Relaxed structures from a DFT study of a neutral Bi atom on Si's site in clean Si(001)-2×1

They can include metastable forms and reference structures, such as a clean host or a free molecule. Learned potentials proposed many of the starting structures, and made any amorphous part.

A slab (BiH32Si223, net moment 1 μB), relaxed in r2SCAN+rVV10 with the first 64 atoms held:
256
Lattice="15.3748 0 0 0 15.3748 0 0 0 32.5" pbc="T T F"
H 1.133 1.922 6
H 2.711 1.922 6
H 4.977 1.922 6
H 6.554 1.922 6
H 8.82 1.922 6
H 10.398 1.922 6
H 12.664 1.922 6
H 14.242 1.922 6
H 1.133 5.766 6
H 2.711 5.766 6
H 4.977 5.766 6
H 6.554 5.766 6
H 8.82 5.766 6
H 10.398 5.766 6
H 12.664 5.766 6
H 14.242 5.766 6
H 1.133 9.609 6
H 2.711 9.609 6
H 4.977 9.609 6
H 6.554 9.609 6
H 8.82 9.609 6
H 10.398 9.609 6
H 12.664 9.609 6
H 14.242 9.609 6
H 1.133 13.453 6
H 2.711 13.453 6
H 4.977 13.453 6
H 6.554 13.453 6
H 8.82 13.453 6
H 10.398 13.453 6
H 12.664 13.453 6
H 14.242 13.453 6
Si 0 1.922 6.968
Si 3.844 1.922 6.968
Si 7.687 1.922 6.968
Si 11.531 1.922 6.968
Si 0 5.766 6.968
Si 3.844 5.766 6.968
Si 7.687 5.766 6.968
Si 11.531 5.766 6.968
Si 0 9.609 6.968
Si 3.844 9.609 6.968
Si 7.687 9.609 6.968
Si 11.531 9.609 6.968
Si 0 13.453 6.968
Si 3.844 13.453 6.968
Si 7.687 13.453 6.968
Si 11.531 13.453 6.968
Si 0 0 8.327
Si 3.844 0 8.327
Si 7.687 0 8.327
Si 11.531 0 8.327
Si 0 3.844 8.327
Si 3.844 3.844 8.327
Si 7.687 3.844 8.327
Si 11.531 3.844 8.327
Si 0 7.687 8.327
Si 3.844 7.687 8.327
Si 7.687 7.687 8.327
Si 11.531 7.687 8.327
Si 0 11.531 8.327
Si 3.844 11.531 8.327
Si 7.687 11.531 8.327
Si 11.531 11.531 8.327
Si 1.922 0.002 9.679
Si 5.765 0 9.689
Si 9.609 0 9.68
Si 13.453 0 9.688
Si 1.922 3.844 9.68
Si 5.765 3.844 9.689
Si 9.609 3.844 9.681
Si 13.453 3.844 9.688
Si 1.922 7.687 9.68
Si 5.766 7.687 9.689
Si 9.61 7.687 9.681
Si 13.453 7.687 9.688
Si 1.922 11.529 9.679
Si 5.765 11.531 9.689
Si 9.609 11.531 9.68
Si 13.453 11.531 9.689
Si 1.922 1.923 11.036
Si 9.609 1.922 11.036
Si 1.922 5.766 11.035
Si 9.609 5.766 11.036
Si 1.922 9.608 11.036
Si 9.609 9.609 11.036
Si 1.922 13.453 11.028
Si 9.609 13.453 11.034
Si 5.765 1.922 11.051
Si 13.454 1.922 11.05
Si 5.765 5.766 11.051
Si 13.454 5.766 11.05
Si 5.765 9.609 11.051
Si 13.454 9.609 11.05
Si 5.765 13.453 11.05
Si 13.454 13.453 11.05
Si 0.009 1.922 12.403
Si 3.834 1.923 12.403
Si 7.695 1.921 12.402
Si 11.523 1.922 12.402
Si 0.01 5.765 12.402
Si 3.834 5.766 12.402
Si 7.696 5.766 12.402
Si 11.523 5.765 12.402
Si 0.009 9.608 12.403
Si 3.834 9.609 12.403
Si 7.695 9.609 12.402
Si 11.523 9.61 12.402
Si 0.014 13.453 12.396
Si 3.83 13.453 12.396
Si 7.696 13.453 12.4
Si 11.522 13.453 12.4
Si 7.696 -0.002 13.761
Si 11.515 -0.001 13.76
Si 0.018 3.845 13.762
Si 3.832 3.846 13.763
Si 7.703 3.843 13.761
Si 11.524 3.844 13.762
Si 0.011 7.685 13.763
Si 3.825 7.686 13.763
Si 7.696 7.687 13.762
Si 11.516 7.688 13.76
Si 0.022 11.534 13.756
Si 3.827 11.534 13.757
Si 7.704 11.532 13.76
Si 11.523 11.533 13.761
Si 0.015 15.372 13.757
Si 3.821 15.372 13.757
Si 5.769 3.844 15.092
Si 9.614 3.841 15.146
Si 13.459 3.844 15.095
Si 5.76 7.687 15.094
Si 9.606 7.69 15.146
Si 13.449 7.687 15.093
Si 5.764 11.538 15.083
Si 9.614 11.533 15.147
Si 13.465 11.54 15.085
Si 5.754 15.366 15.084
Si 9.606 15.373 15.147
Si 13.455 15.367 15.084
Si 1.918 0.001 15.153
Si 1.925 3.844 15.153
Si 1.918 7.687 15.153
Si 1.925 11.53 15.153
Si 5.75 1.912 16.425
Si 13.466 1.911 16.429
Si 5.764 5.765 16.445
Si 13.455 5.766 16.446
Si 5.752 9.62 16.428
Si 13.468 9.619 16.426
Si 5.762 13.452 16.442
Si 13.456 13.454 16.443
Si 1.92 1.925 16.527
Si 9.61 1.92 16.518
Si 1.921 5.765 16.526
Si 9.611 5.766 16.513
Si 1.921 9.606 16.527
Si 9.611 9.611 16.518
Si 1.92 13.453 16.522
Si 9.61 13.453 16.521
Si 3.885 1.922 17.845
Si 7.629 1.902 17.816
Si 11.588 1.9 17.82
Si 15.332 1.922 17.848
Si 3.885 5.763 17.847
Si 7.653 5.765 17.837
Si 11.567 5.766 17.839
Si 15.333 5.768 17.849
Si 3.885 9.609 17.845
Si 7.632 9.631 17.818
Si 11.591 9.631 17.819
Si 15.332 9.61 17.847
Si 3.882 13.451 17.842
Si 7.645 13.452 17.838
Si 11.574 13.454 17.84
Si 15.335 13.455 17.845
Si 3.923 -0.001 19.2
Si 15.338 0 19.208
Si 3.883 3.844 19.21
Si 7.568 3.823 19.17
Si 11.604 3.823 19.171
Si 15.286 3.847 19.209
Si 3.93 7.684 19.206
Si 7.617 7.708 19.168
Si 11.653 7.709 19.172
Si 15.334 7.687 19.213
Si 3.878 11.53 19.205
Si 7.61 11.535 19.205
Si 11.573 11.536 19.203
Si 15.293 11.533 19.204
Si 7.647 15.371 19.199
Si 11.611 15.371 19.208
Si 9.581 3.606 20.298
Si 9.639 7.926 20.297
Si 1.951 -0.001 20.443
Si 1.892 3.838 20.441
Si 1.951 7.692 20.441
Si 1.892 11.531 20.443
Si 9.59 11.562 20.443
Si 9.629 15.344 20.442
Si 5.739 3.84 20.701
Si 13.422 3.842 20.703
Si 5.797 7.687 20.698
Si 13.48 7.692 20.706
Si 5.738 11.532 20.677
Si 13.427 11.536 20.682
Si 5.792 15.372 20.675
Si 13.48 15.373 20.684
Si 9.611 1.847 21.801
Si 1.924 1.92 21.778
Si 1.922 5.765 21.76
Bi 9.61 5.766 21.779
Si 1.922 9.61 21.777
Si 9.607 9.683 21.803
Si 1.923 13.452 21.776
Si 9.607 13.454 21.79
Si 5.767 1.911 22.087
Si 13.454 1.917 22.094
Si 5.744 5.766 22.116
Si 13.476 5.765 22.12
Si 5.765 9.613 22.085
Si 13.452 9.621 22.094
Si 5.766 13.453 22.078
Si 13.452 13.453 22.089
Si 3.734 1.813 23.323
Si 11.418 1.832 23.32
Si 0.116 2.026 23.323
Si 7.797 2.004 23.327
Si 0.142 5.656 23.32
Si 3.704 5.874 23.318
Si 3.732 9.504 23.32
Si 11.42 9.53 23.331
Si 0.114 9.719 23.325
Si 7.797 9.697 23.318
Si 0.113 13.346 23.32
Si 7.792 13.341 23.321
Si 3.735 13.558 23.317
Si 11.419 13.567 23.323
Si 7.626 5.668 23.589
Si 11.592 5.863 23.591
Si 2.852 3.837 24.062
Si 0.999 7.693 24.061
Si 2.856 11.533 24.056
Si 10.532 11.552 24.055
Si 0.999 15.371 24.054
Si 8.674 15.355 24.057
Si 10.593 3.843 24.156
Si 8.622 7.688 24.158
Si 10.892 0.008 24.77
Si 0.633 3.839 24.782
Si 8.342 3.775 24.83
Si 3.217 7.692 24.781
Si 10.873 7.757 24.832
Si 0.637 11.534 24.778
Si 8.313 11.523 24.767
Si 3.218 15.371 24.775

A slab (BiH32Si223, net moment 1 μB), relaxed in r2SCAN+rVV10 with the first 64 atoms held:
256
Lattice="15.3748 0 0 0 15.3748 0 0 0 32.5" pbc="T T F"
H 1.133 1.922 6
H 2.711 1.922 6
H 4.977 1.922 6
H 6.554 1.922 6
H 8.82 1.922 6
H 10.398 1.922 6
H 12.664 1.922 6
H 14.242 1.922 6
H 1.133 5.766 6
H 2.711 5.766 6
H 4.977 5.766 6
H 6.554 5.766 6
H 8.82 5.766 6
H 10.398 5.766 6
H 12.664 5.766 6
H 14.242 5.766 6
H 1.133 9.609 6
H 2.711 9.609 6
H 4.977 9.609 6
H 6.554 9.609 6
H 8.82 9.609 6
H 10.398 9.609 6
H 12.664 9.609 6
H 14.242 9.609 6
H 1.133 13.453 6
H 2.711 13.453 6
H 4.977 13.453 6
H 6.554 13.453 6
H 8.82 13.453 6
H 10.398 13.453 6
H 12.664 13.453 6
H 14.242 13.453 6
Si 0 1.922 6.968
Si 3.844 1.922 6.968
Si 7.687 1.922 6.968
Si 11.531 1.922 6.968
Si 0 5.766 6.968
Si 3.844 5.766 6.968
Si 7.687 5.766 6.968
Si 11.531 5.766 6.968
Si 0 9.609 6.968
Si 3.844 9.609 6.968
Si 7.687 9.609 6.968
Si 11.531 9.609 6.968
Si 0 13.453 6.968
Si 3.844 13.453 6.968
Si 7.687 13.453 6.968
Si 11.531 13.453 6.968
Si 0 0 8.327
Si 3.844 0 8.327
Si 7.687 0 8.327
Si 11.531 0 8.327
Si 0 3.844 8.327
Si 3.844 3.844 8.327
Si 7.687 3.844 8.327
Si 11.531 3.844 8.327
Si 0 7.687 8.327
Si 3.844 7.687 8.327
Si 7.687 7.687 8.327
Si 11.531 7.687 8.327
Si 0 11.531 8.327
Si 3.844 11.531 8.327
Si 7.687 11.531 8.327
Si 11.531 11.531 8.327
Si 1.922 0.002 9.679
Si 5.765 0 9.689
Si 9.609 0 9.68
Si 13.453 0 9.689
Si 1.922 3.844 9.68
Si 5.766 3.844 9.689
Si 9.61 3.844 9.681
Si 13.453 3.844 9.688
Si 1.922 7.687 9.68
Si 5.765 7.687 9.689
Si 9.609 7.687 9.681
Si 13.453 7.687 9.688
Si 1.922 11.529 9.679
Si 5.765 11.531 9.689
Si 9.61 11.531 9.68
Si 13.453 11.531 9.688
Si 1.922 1.923 11.036
Si 9.609 1.922 11.036
Si 1.922 5.766 11.035
Si 9.609 5.766 11.036
Si 1.922 9.608 11.036
Si 9.609 9.609 11.036
Si 1.922 13.453 11.028
Si 9.609 13.453 11.034
Si 5.765 1.922 11.051
Si 13.454 1.922 11.051
Si 5.765 5.765 11.051
Si 13.453 5.766 11.05
Si 5.765 9.609 11.051
Si 13.454 9.609 11.051
Si 5.765 13.453 11.05
Si 13.454 13.453 11.05
Si 0.009 1.923 12.403
Si 3.834 1.923 12.403
Si 7.696 1.921 12.402
Si 11.523 1.921 12.402
Si 0.01 5.765 12.402
Si 3.834 5.766 12.402
Si 7.696 5.765 12.402
Si 11.523 5.766 12.402
Si 0.009 9.608 12.403
Si 3.834 9.609 12.403
Si 7.695 9.61 12.402
Si 11.523 9.61 12.402
Si 0.014 13.452 12.396
Si 3.83 13.454 12.396
Si 7.696 13.453 12.4
Si 11.522 13.453 12.4
Si 7.704 -0.001 13.76
Si 11.523 -0.001 13.761
Si 0.012 3.845 13.763
Si 3.826 3.845 13.762
Si 7.696 3.843 13.762
Si 11.516 3.844 13.761
Si 0.018 7.686 13.762
Si 3.832 7.686 13.763
Si 7.703 7.687 13.761
Si 11.523 7.688 13.762
Si 0.015 11.533 13.757
Si 3.821 11.534 13.756
Si 7.696 11.532 13.761
Si 11.515 11.532 13.76
Si 0.023 15.372 13.756
Si 3.828 15.373 13.757
Si 5.76 3.844 15.094
Si 9.606 3.841 15.147
Si 13.45 3.844 15.093
Si 5.769 7.687 15.092
Si 9.613 7.69 15.147
Si 13.459 7.687 15.095
Si 5.754 11.54 15.084
Si 9.605 11.533 15.147
Si 13.455 11.538 15.084
Si 5.764 15.368 15.083
Si 9.614 15.373 15.147
Si 13.465 15.366 15.084
Si 1.925 0.001 15.152
Si 1.918 3.845 15.153
Si 1.925 7.687 15.153
Si 1.918 11.53 15.152
Si 5.752 1.912 16.427
Si 13.468 1.912 16.426
Si 5.764 5.767 16.445
Si 13.455 5.764 16.446
Si 5.75 9.619 16.425
Si 13.466 9.62 16.428
Si 5.762 13.454 16.442
Si 13.457 13.451 16.443
Si 1.922 1.925 16.527
Si 9.611 1.92 16.519
Si 1.921 5.766 16.525
Si 9.61 5.765 16.513
Si 1.921 9.606 16.527
Si 9.609 9.611 16.519
Si 1.921 13.453 16.522
Si 9.61 13.453 16.521
Si 3.886 1.922 17.845
Si 7.631 1.901 17.818
Si 11.591 1.9 17.819
Si 15.333 1.922 17.846
Si 3.885 5.768 17.847
Si 7.653 5.767 17.837
Si 11.566 5.764 17.839
Si 15.333 5.763 17.849
Si 3.885 9.609 17.845
Si 7.628 9.63 17.817
Si 11.588 9.631 17.82
Si 15.332 9.609 17.847
Si 3.882 13.455 17.843
Si 7.645 13.455 17.839
Si 11.574 13.451 17.84
Si 15.336 13.451 17.844
Si 3.879 0.001 19.205
Si 15.294 -0.001 19.203
Si 3.931 3.848 19.206
Si 7.617 3.823 19.169
Si 11.653 3.821 19.172
Si 15.334 3.843 19.212
Si 3.884 7.687 19.21
Si 7.567 7.71 19.17
Si 11.603 7.708 19.17
Si 15.287 7.684 19.208
Si 3.923 11.532 19.201
Si 7.647 11.535 19.2
Si 11.61 11.534 19.207
Si 15.338 11.531 19.208
Si 7.61 15.372 19.205
Si 11.573 15.37 19.203
Si 9.639 3.605 20.298
Si 9.58 7.926 20.298
Si 1.893 0.001 20.443
Si 1.951 3.838 20.44
Si 1.893 7.693 20.44
Si 1.951 11.531 20.443
Si 9.629 11.561 20.443
Si 9.59 15.344 20.443
Si 5.738 -0.002 20.678
Si 5.797 3.844 20.698
Si 13.48 3.838 20.706
Si 5.739 7.692 20.703
Si 13.422 7.688 20.701
Si 5.791 11.533 20.676
Si 13.48 11.534 20.683
Si 13.427 15.371 20.681
Si 9.607 1.848 21.804
Si 1.923 1.921 21.779
Si 1.922 5.766 21.758
Bi 9.61 5.766 21.777
Si 1.922 9.611 21.779
Si 9.611 9.683 21.803
Si 1.923 13.453 21.775
Si 9.608 13.452 21.788
Si 5.764 1.918 22.086
Si 13.452 1.909 22.095
Si 5.744 5.765 22.117
Si 13.475 5.766 22.119
Si 5.766 9.62 22.09
Si 13.454 9.614 22.091
Si 5.766 13.452 22.08
Si 13.452 13.454 22.088
Si 0.115 1.809 23.327
Si 7.796 1.834 23.317
Si 3.734 2.031 23.322
Si 11.42 2.002 23.332
Si 3.703 5.659 23.317
Si 0.142 5.872 23.318
Si 0.113 9.502 23.323
Si 7.796 9.526 23.329
Si 3.732 9.722 23.325
Si 11.42 9.699 23.32
Si 3.734 13.348 23.317
Si 11.419 13.343 23.321
Si 0.114 13.559 23.319
Si 7.794 13.562 23.318
Si 11.591 5.668 23.59
Si 7.627 5.863 23.588
Si 2.86 0.001 24.055
Si 0.999 3.835 24.06
Si 2.847 7.697 24.06
Si 0.991 11.531 24.057
Si 8.677 11.549 24.055
Si 10.53 15.356 24.054
Si 8.622 3.842 24.157
Si 10.595 7.689 24.158
Si 8.311 0.006 24.764
Si 3.217 3.844 24.782
Si 10.873 3.776 24.832
Si 0.629 7.688 24.782
Si 8.343 7.754 24.832
Si 3.211 11.537 24.777
Si 10.895 11.525 24.767
Si 0.642 15.369 24.778

A slab (BiH32Si223, net moment 1 μB), relaxed in r2SCAN+rVV10 with the first 64 atoms held:
256
Lattice="15.3748 0 0 0 15.3748 0 0 0 32.5" pbc="T T F"
H 1.133 1.922 6
H 2.711 1.922 6
H 4.977 1.922 6
H 6.554 1.922 6
H 8.82 1.922 6
H 10.398 1.922 6
H 12.664 1.922 6
H 14.242 1.922 6
H 1.133 5.766 6
H 2.711 5.766 6
H 4.977 5.766 6
H 6.554 5.766 6
H 8.82 5.766 6
H 10.398 5.766 6
H 12.664 5.766 6
H 14.242 5.766 6
H 1.133 9.609 6
H 2.711 9.609 6
H 4.977 9.609 6
H 6.554 9.609 6
H 8.82 9.609 6
H 10.398 9.609 6
H 12.664 9.609 6
H 14.242 9.609 6
H 1.133 13.453 6
H 2.711 13.453 6
H 4.977 13.453 6
H 6.554 13.453 6
H 8.82 13.453 6
H 10.398 13.453 6
H 12.664 13.453 6
H 14.242 13.453 6
Si 0 1.922 6.968
Si 3.844 1.922 6.968
Si 7.687 1.922 6.968
Si 11.531 1.922 6.968
Si 0 5.766 6.968
Si 3.844 5.766 6.968
Si 7.687 5.766 6.968
Si 11.531 5.766 6.968
Si 0 9.609 6.968
Si 3.844 9.609 6.968
Si 7.687 9.609 6.968
Si 11.531 9.609 6.968
Si 0 13.453 6.968
Si 3.844 13.453 6.968
Si 7.687 13.453 6.968
Si 11.531 13.453 6.968
Si 0 0 8.327
Si 3.844 0 8.327
Si 7.687 0 8.327
Si 11.531 0 8.327
Si 0 3.844 8.327
Si 3.844 3.844 8.327
Si 7.687 3.844 8.327
Si 11.531 3.844 8.327
Si 0 7.687 8.327
Si 3.844 7.687 8.327
Si 7.687 7.687 8.327
Si 11.531 7.687 8.327
Si 0 11.531 8.327
Si 3.844 11.531 8.327
Si 7.687 11.531 8.327
Si 11.531 11.531 8.327
Si 1.922 0 9.681
Si 5.766 0 9.687
Si 9.609 0 9.681
Si 13.453 0 9.684
Si 1.922 3.843 9.681
Si 5.765 3.843 9.688
Si 9.609 3.843 9.681
Si 13.453 3.843 9.688
Si 1.922 7.687 9.681
Si 5.766 7.687 9.688
Si 9.609 7.687 9.681
Si 13.453 7.687 9.687
Si 1.922 11.532 9.681
Si 5.765 11.532 9.688
Si 9.609 11.532 9.681
Si 13.453 11.532 9.688
Si 1.922 1.921 11.037
Si 5.765 1.921 11.05
Si 9.609 1.921 11.037
Si 13.453 1.918 11.046
Si 1.921 5.765 11.036
Si 5.766 5.765 11.05
Si 9.61 5.765 11.036
Si 13.453 5.766 11.049
Si 1.921 9.61 11.036
Si 5.765 9.609 11.05
Si 9.61 9.61 11.036
Si 13.453 9.609 11.049
Si 1.922 13.454 11.037
Si 5.766 13.454 11.05
Si 9.609 13.454 11.037
Si 13.453 13.457 11.046
Si 0.005 1.917 12.399
Si 3.836 1.92 12.403
Si 7.695 1.919 12.402
Si 11.526 1.917 12.399
Si 0.007 5.765 12.402
Si 3.835 5.764 12.402
Si 7.696 5.764 12.401
Si 11.524 5.765 12.402
Si 0.007 9.61 12.402
Si 3.835 9.611 12.402
Si 7.696 9.61 12.401
Si 11.525 9.611 12.402
Si 0.005 13.458 12.399
Si 3.836 13.455 12.402
Si 7.695 13.455 12.403
Si 11.526 13.458 12.399
Si 0.009 0 13.766
Si 3.828 0 13.766
Si 7.696 0 13.767
Si 11.516 0 13.765
Si 0.008 3.838 13.755
Si 3.834 3.842 13.761
Si 7.704 3.841 13.76
Si 11.53 3.838 13.755
Si 0.006 7.687 13.762
Si 3.825 7.688 13.758
Si 7.699 7.687 13.759
Si 11.519 7.688 13.76
Si 0.008 11.536 13.755
Si 3.834 11.533 13.761
Si 7.704 11.533 13.76
Si 11.53 11.537 13.755
Si 5.76 0 15.101
Si 13.449 0 15.101
Si 1.917 3.831 15.135
Si 5.77 3.838 15.094
Si 9.622 3.83 15.134
Si 13.457 3.842 15.099
Si 1.916 7.688 15.146
Si 5.761 7.687 15.088
Si 9.608 7.687 15.144
Si 13.448 7.687 15.1
Si 1.917 11.544 15.135
Si 5.77 11.537 15.094
Si 9.622 11.545 15.134
Si 13.457 11.533 15.099
Si 1.918 0 15.153
Si 9.605 0 15.153
Si 5.765 5.766 16.435
Si 13.453 5.764 16.449
Si 5.765 9.609 16.435
Si 13.453 9.611 16.449
Si 1.921 1.922 16.524
Si 5.765 1.922 16.452
Si 9.611 1.922 16.524
Si 13.454 1.922 16.451
Si 9.632 5.75 16.496
Si 1.9 5.75 16.498
Si 1.9 9.624 16.498
Si 9.632 9.625 16.496
Si 1.921 13.453 16.524
Si 5.765 13.453 16.452
Si 9.611 13.453 16.524
Si 13.454 13.453 16.45
Si 3.882 1.92 17.849
Si 7.648 1.919 17.848
Si 11.57 1.922 17.847
Si 15.337 1.922 17.848
Si 3.864 5.723 17.807
Si 7.668 5.724 17.804
Si 11.572 5.763 17.85
Si 15.333 5.763 17.85
Si 11.572 9.612 17.85
Si 15.333 9.613 17.849
Si 3.863 9.651 17.807
Si 7.668 9.651 17.804
Si 3.882 13.455 17.849
Si 7.648 13.456 17.848
Si 11.57 13.453 17.847
Si 15.337 13.453 17.848
Si 3.728 7.687 19.065
Si 7.851 7.687 19.056
Si 3.919 0 19.215
Si 7.654 0 19.215
Si 11.607 0 19.206
Si 15.343 0 19.206
Si 3.868 3.837 19.219
Si 7.616 3.838 19.216
Si 11.57 3.842 19.21
Si 15.297 3.843 19.211
Si 11.628 7.687 19.211
Si 15.318 7.688 19.208
Si 3.868 11.538 19.219
Si 7.616 11.537 19.216
Si 11.57 11.533 19.21
Si 15.297 11.532 19.211
Si 1.945 0 20.458
Si 9.638 0 20.457
Si 1.89 3.839 20.464
Si 9.589 3.838 20.454
Si 1.897 7.688 20.48
Si 9.681 7.687 20.485
Si 1.89 11.537 20.464
Si 9.589 11.538 20.455
Si 5.792 0 20.688
Si 13.48 0 20.672
Si 5.737 3.794 20.686
Si 13.427 3.843 20.685
Bi 5.801 7.687 20.73
Si 13.48 7.687 20.69
Si 13.427 11.532 20.685
Si 5.737 11.581 20.686
Si 1.919 1.917 21.793
Si 9.609 1.92 21.789
Si 9.599 5.748 21.799
Si 1.928 5.755 21.799
Si 1.928 9.621 21.798
Si 9.6 9.627 21.797
Si 1.919 13.458 21.793
Si 9.609 13.455 21.791
Si 5.764 1.898 22.106
Si 13.455 1.915 22.077
Si 13.458 5.764 22.089
Si 13.458 9.611 22.088
Si 5.763 13.477 22.107
Si 13.455 13.46 22.077
Si 5.754 5.536 22.285
Si 5.754 9.839 22.285
Si 3.722 1.817 23.337
Si 11.429 1.812 23.317
Si 0.102 2.015 23.322
Si 7.805 2.024 23.337
Si 0.113 5.662 23.334
Si 11.422 5.855 23.325
Si 11.422 9.521 23.324
Si 0.114 9.711 23.333
Si 7.804 13.349 23.338
Si 0.102 13.358 23.323
Si 3.721 13.56 23.337
Si 11.43 13.564 23.318
Si 7.84 5.616 23.399
Si 3.687 5.84 23.395
Si 3.687 9.538 23.395
Si 7.84 9.758 23.398
Si 0.985 -0.001 24.066
Si 8.691 -0.001 24.059
Si 2.811 3.814 24.113
Si 10.56 3.826 24.077
Si 0.983 7.686 24.084
Si 8.653 7.687 24.098
Si 2.81 11.564 24.112
Si 10.56 11.55 24.077
Si 10.884 7.689 24.744
Si 3.206 0.001 24.787
Si 10.911 0.001 24.772
Si 0.585 3.828 24.784
Si 8.354 3.8 24.839
Si 3.205 7.689 24.825
Si 0.584 11.544 24.785
Si 8.354 11.572 24.84
